Relaxed point defects in H3Al35P36 (P3m1)

Each is one defect in a periodic cell, named by the atoms that it adds and removes. Nearby atoms may have rearranged, and its site needn't be the most stable one. Unless it was free, the lattice is the bulk crystal's, which may come from another functional.

H in place of one P atom (Al35H4P35, charge -1, atomic moments summing to 0.3 μB), loosely relaxed in r2SCAN:
74
Lattice="-5.8088 -10.0612 0 -11.6177 0 0 0 0 -12.726" pbc="T T T"
Al -9.672 -10.058 -12.69
Al -11.545 -6.737 -12.722
Al -13.572 -3.483 -12.689
Al -9.682 -3.288 -12.72
Al -15.533 -6.828 -12.613
P -7.701 -6.755 -10.38
P -0.023 -0.028 -10.442
P -15.502 -6.768 -10.262
P -11.611 -6.747 -10.339
P -13.563 -3.386 -10.311
P -9.688 -3.364 -10.331
P -5.806 -3.386 -10.341
P -7.761 -0.046 -10.323
P -3.862 -0.044 -10.317
Al -9.653 -7.851 -9.581
Al -11.609 -4.504 -9.552
Al -7.753 -4.512 -9.582
Al -9.776 -1.095 -9.553
Al -5.824 -7.963 -9.524
Al -13.542 -7.876 -9.53
Al -3.878 -4.515 -9.528
Al -5.818 -1.146 -9.543
Al -1.856 -1.106 -9.54
P -9.695 -7.851 -7.188
P -11.618 -4.5 -7.157
P -7.757 -4.477 -7.19
P -5.818 -1.142 -7.155
P -13.566 -7.851 -7.134
P -5.833 -7.849 -7.13
P -3.886 -4.51 -7.138
P -1.944 -1.157 -7.137
P -9.693 -1.128 -7.145
Al -11.625 -6.737 -6.356
Al -7.777 -6.71 -6.408
Al -13.565 -3.393 -6.358
Al -9.691 -3.361 -6.362
Al -5.823 -3.378 -6.363
Al -3.88 -0.024 -6.377
Al -3.905 -6.747 -6.329
Al -7.758 -0.029 -6.345
Al -0.019 -0.022 -6.328
P -11.665 -6.738 -3.964
P -7.856 -6.669 -4.049
P -5.831 -3.374 -3.975
P -1.974 -3.418 -3.975
P -9.724 -3.35 -3.975
P -7.764 -0.021 -3.965
P -3.898 -0.019 -3.993
P -3.955 -6.764 -3.922
P -0.04 -0.006 -3.923
Al -9.712 -7.847 -3.177
Al -5.986 -7.802 -3.196
Al -11.633 -4.499 -3.166
Al -7.785 -4.459 -3.179
Al -3.912 -4.522 -3.16
Al -1.971 -1.168 -3.226
Al -5.823 -1.134 -3.172
Al -13.598 -7.856 -3.144
Al -9.686 -1.126 -3.109
H -6.372 -7.52 -1.564
P -13.527 -7.846 -0.763
P -9.547 -7.835 -0.794
P -3.907 -4.596 -0.774
P -11.59 -4.497 -0.785
P -7.746 -4.462 -0.802
P -2.057 -1.263 -0.842
P -9.679 -1.07 -0.781
P -5.764 -1.134 -0.791
H -16.223 -9.277 -0.443
H -0.872 -0.653 -0.364
H -16.484 -8.44 -0.315
Al -7.497 -6.714 -0.079
Al -5.803 -3.378 -0.001
Al -7.731 -0.062 -0.001

H in place of one P atom (Al35H4P35, charge -3, atomic moments summing to 0.3 μB), loosely relaxed in r2SCAN:
74
Lattice="-5.8088 -10.0612 0 -11.6177 0 0 0 0 -12.726" pbc="T T T"
Al -9.703 -9.99 -12.721
Al -13.512 -3.387 -12.702
P -7.703 -6.763 -10.382
P -11.618 -6.744 -10.365
P -3.9 -6.748 -10.361
P -9.662 -3.384 -10.35
P -5.804 -3.379 -10.364
P -7.768 -0.026 -10.36
P -0.012 -0.019 -10.393
P -13.546 -3.363 -10.314
P -3.862 -0.029 -10.325
Al -13.575 -7.841 -9.576
Al -9.642 -7.829 -9.583
Al -11.597 -4.505 -9.571
Al -7.734 -4.544 -9.582
Al -3.87 -4.527 -9.572
Al -9.757 -1.106 -9.569
Al -5.822 -1.134 -9.568
Al -5.809 -7.917 -9.522
Al -1.856 -1.09 -9.525
P -13.545 -7.839 -7.172
P -9.675 -7.833 -7.174
P -11.604 -4.498 -7.166
P -7.727 -4.481 -7.179
P -3.864 -4.479 -7.171
P -5.802 -1.127 -7.169
P -5.789 -7.836 -7.119
P -9.67 -1.133 -7.147
P -1.926 -1.122 -7.116
Al -7.734 -6.716 -6.357
Al -13.546 -3.369 -6.362
Al -9.667 -3.37 -6.359
Al -5.801 -3.363 -6.359
Al -3.873 -0.004 -6.35
Al -15.476 -6.712 -6.33
Al -11.616 -6.735 -6.341
Al -11.598 0 -6.29
Al -7.742 -0.01 -6.349
P -9.686 -10.057 -3.968
P -7.767 -6.706 -3.998
P -3.9 -6.715 -3.961
P -13.55 -3.371 -3.981
P -9.688 -3.381 -3.983
P -5.811 -3.356 -3.975
P -7.759 -0.002 -3.972
P -17.395 -10.029 -3.896
P -11.634 -6.742 -3.948
Al -11.613 -4.499 -3.163
Al -7.744 -4.492 -3.156
Al -3.869 -4.487 -3.156
Al -5.819 -1.113 -3.159
Al -1.913 -1.114 -3.216
Al -13.601 -7.83 -3.118
Al -9.673 -7.823 -3.098
Al -9.659 -1.163 -3.093
Al -5.873 -7.775 -2.947
H -6.851 -8.003 -1.516
P -7.655 -4.592 -0.796
P -11.585 -4.521 -0.78
P -3.829 -4.442 -0.786
P -9.635 -1.248 -0.791
P -2.025 -1.164 -0.827
P -5.796 -1.087 -0.781
P -13.734 -7.802 -0.748
P -9.602 -7.767 -0.732
H -16.478 -9.381 -0.474
H -0.873 -0.5 -0.359
H -5.195 -8.687 -0.241
Al -7.103 -6.866 -0.119
Al -4.346 -6.727 -0.075
Al -7.814 -0.031 -0.052
Al -11.663 -6.792 -0.043
Al -9.59 -3.422 -0.035
Al -5.792 -3.348 -0.046
